Relaxed surfaces of BiCeHf10O24 (P1)

Miller indices refer to the conventional cell with roughly a = 6.8 Å, b = 7.4 Å, c = 9.6 Å, alpha = 93.1°, beta = 88.4°, gamma = 63.6°. A slab's termination, or an adsorbate's site, needn't be the most stable one. Unless it was free, the lattice is the bulk crystal's, which may come from another functional.

A (001) slab (BiCeHf10O24, net moment 1 μB), relaxed in r2SCAN with the first 12 atoms held:
36
Lattice="6.8791 0 0 3.2904 6.5773 0 0 0 24.4202" pbc="T T F"
O 5.789 2.724 6.564
O 3.591 0.132 6.985
O 8.515 3.485 7.027
Bi 3.845 2.468 7.365
O 7.058 0.507 7.601
O 3.956 4.628 7.665
Ce 8.741 5.543 7.679
Hf 7.076 2.517 8.142
Hf 5.259 6.128 8.087
O 6.685 4.677 8.655
O 2.149 1.537 8.796
O 5.135 2.09 9.047
O 8.957 5.212 9.839
O 4.969 5.909 10.182
O 7.249 2.739 10.347
Hf 7.021 4.95 10.708
O 3.878 0.392 10.927
Hf 1.923 1.392 10.922
Hf 5.248 1.931 11.12
O 3.307 2.931 11.092
Hf 3.436 4.975 11.36
O 6.79 0.596 11.708
O 5.474 4.016 11.878
O 8.365 4.646 12.275
O 2.116 1.05 12.917
O 5.004 1.795 13.25
O 3.704 5.221 13.435
Hf 5.173 3.768 13.935
Hf 7.065 0.821 13.981
Hf 8.55 4.469 14.235
O 7.105 2.886 14.32
O 6.53 5.299 14.345
Hf 3.345 0.828 14.462
O 3.343 3.081 14.81
O 8.721 6.418 14.897
O 1.599 0.691 15.367

A (001) slab with H added as an adsorbate (BiCeHHf10O24), relaxed in r2SCAN with the first 12 atoms held:
37
Lattice="6.8791 0 0 3.2904 6.5773 0 0 0 24.4202" pbc="T T F"
O 5.789 2.724 6.564
O 3.591 0.132 6.985
O 8.515 3.485 7.027
Bi 3.845 2.468 7.365
O 7.058 0.507 7.601
O 3.956 4.628 7.665
Ce 8.741 5.543 7.679
Hf 7.076 2.517 8.142
Hf 5.259 6.128 8.087
O 6.685 4.677 8.655
O 2.149 1.537 8.796
O 5.135 2.09 9.047
O 8.946 5.208 9.939
O 4.979 5.9 10.258
O 7.258 2.756 10.443
Hf 7.014 4.933 10.675
Hf 1.943 1.404 10.842
O 3.882 0.388 10.998
Hf 5.227 1.953 11.021
O 3.327 2.934 11.133
Hf 3.427 4.979 11.358
O 6.76 0.598 11.756
O 5.476 4.001 11.938
O 8.355 4.641 12.354
O 2.08 1.039 12.963
O 5.041 1.782 13.307
O 3.702 5.24 13.511
Hf 6.963 0.829 13.833
Hf 5.19 3.805 13.934
Hf 8.543 4.457 14.257
Hf 3.442 0.86 14.361
O 7.105 2.865 14.407
O 6.5 5.331 14.42
O 3.341 3.025 14.832
O 8.708 6.433 14.894
O 1.609 0.728 15.5
H 1.416 1.483 16.065

A (001) slab with H added as an adsorbate (BiCeHHf10O24), relaxed in r2SCAN with the first 12 atoms held:
37
Lattice="6.8791 0 0 3.2904 6.5773 0 0 0 24.4202" pbc="T T F"
O 1.575 0.69 6.564
O 8.709 6.411 7.037
O 3.328 3.077 7.112
Hf 3.326 0.824 7.455
O 7.104 2.881 7.643
O 6.515 5.286 7.567
Hf 8.533 4.473 7.714
Hf 7.044 0.816 7.965
Hf 5.159 3.757 7.977
O 3.703 5.204 8.495
O 4.985 1.797 8.663
O 2.108 1.016 9.006
O 8.355 4.714 9.666
O 5.461 4.02 10.046
O 6.774 0.599 10.225
Hf 3.43 4.978 10.57
Hf 5.224 1.943 10.794
O 3.278 2.929 10.758
Hf 1.906 1.411 11.002
O 3.88 0.394 11.07
Hf 7.022 4.935 11.223
O 7.237 2.767 11.533
O 4.961 5.892 11.737
O 9.001 5.122 12.162
O 5.091 2.258 12.845
O 2.104 1.587 13.111
O 6.673 4.715 13.28
Hf 7.046 2.558 13.767
Hf 5.295 6.213 13.782
O 6.97 0.474 14.072
Ce 8.72 5.535 14.336
Bi 3.869 2.389 14.62
O 3.629 0.191 14.905
O 8.486 3.58 14.861
O 4.357 4.914 15.076
O 5.868 2.724 15.353
H 5.058 4.326 15.46

A (001) slab with H added as an adsorbate (BiCeHHf10O24), relaxed in r2SCAN with the first 12 atoms held:
37
Lattice="6.8791 0 0 3.2904 6.5773 0 0 0 24.4202" pbc="T T F"
O 1.575 0.69 6.564
O 8.709 6.411 7.037
O 3.328 3.077 7.112
Hf 3.326 0.824 7.455
O 7.104 2.881 7.643
O 6.515 5.286 7.567
Hf 8.533 4.473 7.714
Hf 7.044 0.816 7.965
Hf 5.159 3.757 7.977
O 3.703 5.204 8.495
O 4.985 1.797 8.663
O 2.108 1.016 9.006
O 8.359 4.655 9.663
O 5.462 4.008 10.049
O 6.764 0.594 10.212
Hf 3.425 4.972 10.569
Hf 5.231 1.939 10.825
O 3.302 2.924 10.836
O 3.872 0.399 11.021
Hf 1.912 1.386 10.987
Hf 7.007 4.954 11.209
O 7.239 2.732 11.545
O 4.951 5.918 11.721
O 8.954 5.198 12.1
O 5.144 2.08 12.952
O 2.111 1.564 13.112
O 6.646 4.646 13.217
Hf 7.121 2.518 13.714
Hf 5.229 6.117 13.819
Ce 8.702 5.582 14.265
O 7.04 0.547 14.352
O 3.979 4.647 14.376
Bi 3.766 2.488 14.615
O 8.432 3.568 14.879
O 6.813 6.57 14.978
O 5.914 2.726 15.467
H 6.107 3.485 16.023
